Relaxed structures: Fm-3m CaO(100) on I-42d SiO2(001)

2 cells of CaO(100) on 1 of SiO2(001), with [010] along [100]; the film is strained by +1.9% and +1.9% in the plane and −0.7% along its normal. The learned potential PET-MAD placed the film on the substrate, for up to three pairs of terminations. DFT then relaxed up to 6 Å on each side of the interface, with the rest of the substrate held and the rest of the film rigid, and the same atoms of each slab alone.

The interface (16 Ca, 36 O and 10 Si atoms), relaxed in r2SCAN+rVV10:
62
Lattice="4.8856 0 0 0 4.8856 0 0 0 50.4" pbc="T T F"
O 2.179 3.161 7.57
Si 2.685 4.274 8.457
O 4.204 4.529 8.872
O 1.787 0.417 9.316
Si 0.332 0.199 9.995
O 4.628 1.563 10.611
O 0.553 3.999 11.171
Si 0.058 2.606 11.804
O 1.199 1.95 12.735
O 3.629 2.931 12.671
Si 2.443 2.443 13.637
O 2.97 1.221 14.55
O 1.916 3.664 14.55
Si 2.443 0 15.462
O 1.221 0.527 16.374
O 3.664 4.359 16.374
Si 0 0 17.287
O 4.359 1.221 18.199
O 0.527 3.664 18.199
Si 0 2.443 19.111
O 1.239 1.956 20.02
O 3.691 2.931 20.064
Si 2.39 2.6 20.95
O 1.927 3.994 21.598
O 2.704 1.546 22.125
Si 2.1 0.204 22.757
O 0.698 0.372 23.519
O 3.086 4.635 23.974
O 0.094 2.733 24.129
Si 4.632 4.227 24.311
O 4.707 4.538 25.993
Ca 4.754 1.984 26.156
Ca 2.255 4.459 26.192
O 2.312 2.011 26.412
Ca 2.293 2.026 28.605
O 4.739 2.036 28.618
O 2.284 4.467 28.581
Ca 4.723 4.466 28.634
O 2.288 2.027 30.973
Ca 4.731 2.027 30.973
Ca 2.288 4.47 30.973
O 4.731 4.47 30.973
Ca 2.288 2.027 33.354
O 4.731 2.027 33.354
O 2.288 4.47 33.354
Ca 4.731 4.47 33.354
O 2.288 2.027 35.734
Ca 4.731 2.027 35.734
Ca 2.288 4.47 35.734
O 4.731 4.47 35.734
Ca 2.288 2.027 38.114
O 4.731 2.027 38.114
O 2.288 4.47 38.114
Ca 4.731 4.47 38.114
O 2.287 2.026 40.479
Ca 4.733 2.028 40.486
Ca 2.291 4.471 40.486
O 4.729 4.469 40.479
Ca 2.289 2.026 42.824
O 4.73 2.024 42.8
O 2.288 4.466 42.8
Ca 4.732 4.468 42.824

The strained slab of Fm-3m CaO(100) alone (16 Ca and 16 O atoms), relaxed in r2SCAN+rVV10:
32
Lattice="4.8856 0 0 0 4.8856 0 0 0 30.24" pbc="T T F"
Ca 4.734 2.03 6.849
Ca 2.291 4.473 6.849
O 2.291 2.03 6.867
O 4.734 4.473 6.867
Ca 2.291 2.03 9.183
O 4.734 2.03 9.173
O 2.291 4.473 9.173
Ca 4.734 4.473 9.183
O 2.291 2.031 11.55
Ca 4.734 2.031 11.55
Ca 2.291 4.474 11.55
O 4.734 4.474 11.55
Ca 2.291 2.031 13.931
O 4.734 2.031 13.931
O 2.291 4.474 13.931
Ca 4.734 4.474 13.931
O 2.291 2.031 16.311
Ca 4.734 2.031 16.311
Ca 2.291 4.474 16.311
O 4.734 4.474 16.311
Ca 2.291 2.031 18.691
O 4.734 2.031 18.691
O 2.291 4.474 18.691
Ca 4.734 4.474 18.691
O 2.289 2.03 21.056
Ca 4.736 2.031 21.063
Ca 2.293 4.474 21.063
O 4.732 4.473 21.056
Ca 2.292 2.029 23.401
O 4.733 2.027 23.376
O 2.29 4.47 23.376
Ca 4.735 4.472 23.401
